Relaxed surfaces of Ag (Fm-3m)

Miller indices refer to the conventional cell with roughly a = 4.1 Å. A slab's termination, or an adsorbate's site, needn't be the most stable one. Unless it was free, the lattice is the bulk crystal's, which may come from another functional.

A (111) slab (Ag4), relaxed in r2SCAN:
4
Lattice="2.9028 0 0 -1.4514 2.5139 0 0 0 21.5103" pbc="T T F"
Ag 0 0 7.222
Ag 0 1.676 9.574
Ag 1.451 0.838 11.937
Ag 0 0 14.288

A (111) slab with S added as an adsorbate (Ag28S), relaxed in r2SCAN with the first 14 atoms held:
29
Lattice="-1.4514 7.5417 0 -7.257 2.5139 0 0 0 21.5103" pbc="T T F"
Ag 0 0 5.972
Ag -4.354 2.514 5.972
Ag -1.451 2.514 5.972
Ag -5.806 5.028 5.972
Ag -2.903 5.028 5.972
Ag -7.257 7.542 5.972
Ag -4.354 7.542 5.972
Ag -2.903 1.676 8.324
Ag -7.257 4.19 8.324
Ag -4.354 4.19 8.324
Ag -1.451 4.19 8.324
Ag -5.806 6.704 8.324
Ag -2.903 6.704 8.324
Ag -7.257 9.218 8.324
Ag -1.461 0.853 10.681
Ag -5.798 3.335 10.69
Ag -2.911 3.336 10.681
Ag -7.275 5.868 10.69
Ag -4.343 5.881 10.69
Ag -1.451 5.866 10.684
Ag -5.788 8.38 10.681
Ag -5.806 5.028 12.992
Ag -2.884 5.012 13.022
Ag -1.475 7.533 13.022
Ag -7.252 7.566 13.022
Ag -4.451 2.565 13.078
Ag -1.358 2.572 13.078
Ag -4.351 7.432 13.078
S -2.903 1.676 14.738

A (111) slab with S added as an adsorbate (Ag28S), relaxed in r2SCAN with the first 14 atoms held:
29
Lattice="-1.4514 7.5417 0 -7.257 2.5139 0 0 0 21.5103" pbc="T T F"
Ag 0 0 5.972
Ag -4.354 2.514 5.972
Ag -1.451 2.514 5.972
Ag -5.806 5.028 5.972
Ag -2.903 5.028 5.972
Ag -7.257 7.542 5.972
Ag -4.354 7.542 5.972
Ag -2.903 1.676 8.324
Ag -7.257 4.19 8.324
Ag -4.354 4.19 8.324
Ag -1.451 4.19 8.324
Ag -5.806 6.704 8.324
Ag -2.903 6.704 8.324
Ag -7.257 9.218 8.324
Ag -1.451 0.838 10.706
Ag -5.807 3.331 10.686
Ag -2.884 3.361 10.686
Ag -7.275 5.852 10.679
Ag -4.372 5.877 10.686
Ag -1.454 5.888 10.679
Ag -5.785 8.37 10.679
Ag -4.347 2.523 13.025
Ag -5.801 5.017 13.025
Ag -2.915 5.029 13.025
Ag -7.257 7.542 12.982
Ag -1.458 2.604 13.093
Ag -4.429 7.491 13.093
Ag -8.627 10.016 13.093
S -1.451 0.838 14.779
